Relaxed surfaces of S4Sc3Na (R-3m)

Miller indices refer to the conventional cell with roughly a = 3.7 Å, c = 75.1 Å. A slab's termination, or an adsorbate's site, needn't be the most stable one. Unless it was free, the lattice is the bulk crystal's, which may come from another functional.

A (1 0 -1 16) slab (8 Na, 32 S and 24 Sc atoms), relaxed in r2SCAN+rVV10:
64
Lattice="3.7003 0 0 0 30.3568 0 0 0 23.2449" pbc="T T F"
S 0 5.162 7.37
S 0 16.727 7.371
Na 1.85 2.933 7.494
Na 1.85 14.522 7.509
S 0 0.671 7.626
S 0 8.693 7.617
S 0 12.268 7.638
S 0 20.259 7.606
S 0 23.869 7.589
S 0 27.458 7.565
Sc 1.85 6.793 7.807
Sc 1.85 18.366 7.808
Sc 1.85 10.552 7.914
Sc 1.85 22.077 7.949
Sc 1.85 25.67 7.934
Sc 1.85 29.276 7.878
Sc 0 0.844 10.249
Na 0 4.713 10.199
Na 0 16.268 10.19
Sc 0 27.483 10.239
S 1.85 2.612 10.308
S 1.85 6.864 10.259
Sc 0 12.364 10.276
S 1.85 14.154 10.328
S 1.85 18.411 10.264
Sc 0 20.237 10.324
Sc 0 23.815 10.285
S 1.85 29.329 10.345
Sc 0 8.682 10.351
S 1.85 10.507 10.378
S 1.85 22.027 10.421
S 1.85 25.658 10.404
S 0 0.8 12.824
S 0 27.526 12.841
Sc 1.85 2.59 12.921
S 0 8.673 12.917
S 0 12.32 12.867
Sc 1.85 14.145 12.894
S 0 20.215 12.937
S 0 23.855 12.9
S 0 4.416 12.981
Sc 1.85 10.463 12.969
S 0 15.963 12.986
Na 1.85 18.114 13.046
Sc 1.85 21.983 12.996
Sc 1.85 25.701 13.006
Sc 1.85 29.368 12.96
Na 1.85 6.559 13.055
Sc 0 0.75 15.296
Sc 0 12.275 15.33
Sc 0 27.514 15.311
Sc 0 4.461 15.436
Sc 0 16.034 15.438
Sc 0 23.907 15.367
S 1.85 2.568 15.639
S 1.85 10.559 15.607
S 1.85 14.134 15.628
S 1.85 22.156 15.619
Na 0 8.305 15.736
S 1.85 25.726 15.68
S 1.85 29.315 15.656
Na 0 19.894 15.75
S 1.85 6.1 15.874
S 1.85 17.665 15.875

A (0001) slab (4 Na, 16 S and 12 Sc atoms), relaxed in r2SCAN+rVV10 with the first 22 atoms held:
32
Lattice="3.7003 0 0 0 6.409 0 0 0 39.9887" pbc="T T F"
S 0 0 12.237
S 1.85 3.205 12.237
Sc 0 2.136 13.772
Sc 1.85 5.341 13.772
S 1.85 1.068 15.191
S 0 4.273 15.191
Na 0 0 17.024
Na 1.85 3.205 17.024
S 0 2.136 18.864
S 1.85 5.341 18.864
Sc 1.85 1.068 20.283
Sc 0 4.273 20.283
S 0 0 21.803
S 1.85 3.205 21.803
Sc 0 2.136 23.294
Sc 1.85 5.341 23.294
S 1.85 1.068 24.782
S 0 4.273 24.782
Sc 0 0 26.269
Sc 1.85 3.205 26.269
S 0 2.136 27.76
S 1.85 5.341 27.76
Na 0 0.004 7.74
S 0 2.152 9.287
S 1.85 5.327 9.28
Sc 1.85 1.095 10.684
Sc 0 4.249 10.691
Sc 1.85 1.041 29.299
Sc 0 4.298 29.296
S 1.85 3.217 30.705
S 0 6.393 30.699
Na 0 2.131 32.25

A (1 0 -1 10) slab (8 Na, 32 S and 24 Sc atoms), relaxed in r2SCAN+rVV10:
64
Lattice="3.7003 0 0 0 27.268 0 0 0 26.9717" pbc="T T F"
S 0 25.377 7.235
Na 0 13.204 8.015
Sc 1.85 26.741 7.973
S 1.85 15.1 8.116
S 0 1.454 8.278
Sc 0 16.645 8.899
Sc 1.85 3.139 8.976
S 0 4.935 8.999
S 1.85 18.468 9.058
S 0 8.419 9.638
Sc 1.85 6.619 9.693
Sc 0 20.207 9.678
Na 0 24.09 9.749
S 1.85 21.925 9.757
Sc 1.85 10.06 10.375
S 0 11.874 10.409
S 1.85 26.293 10.42
Sc 0 0.766 10.907
Na 1.85 14.04 10.88
S 0 16.145 11.296
S 1.85 2.523 11.368
Sc 0 4.317 11.612
Sc 1.85 17.914 11.742
S 1.85 6.082 12.124
S 0 19.707 12.1
Sc 0 7.917 12.257
Sc 1.85 21.569 12.34
S 0 23.304 12.71
S 1.85 9.67 12.807
Na 1.85 25.397 13.011
Sc 0 11.49 13.086
S 0 0.238 13.447
S 1.85 13.221 13.525
Sc 1.85 1.97 13.886
Na 0 15.331 13.961
S 0 3.789 14.165
S 1.85 17.424 14.262
Sc 0 19.159 14.632
Sc 1.85 5.542 14.714
S 0 7.378 14.847
S 1.85 21.02 14.872
Sc 0 22.813 15.229
Sc 1.85 9.143 15.36
S 0 10.937 15.604
S 1.85 24.582 15.675
Sc 1.85 12.694 16.064
Na 0 26.688 16.092
S 1.85 1.586 16.563
Sc 0 3.399 16.597
S 0 14.435 16.552
Na 1.85 16.637 17.223
S 0 18.802 17.215
S 1.85 5.04 17.334
Sc 0 6.841 17.278
Sc 1.85 20.521 17.293
S 0 22.26 17.913
S 1.85 8.525 17.973
Sc 0 10.32 17.996
Sc 1.85 24.083 18.073
S 1.85 12.005 18.693
S 0 25.628 18.856
Na 1.85 0.256 18.956
Sc 0 13.987 18.999
S 1.85 15.351 19.737
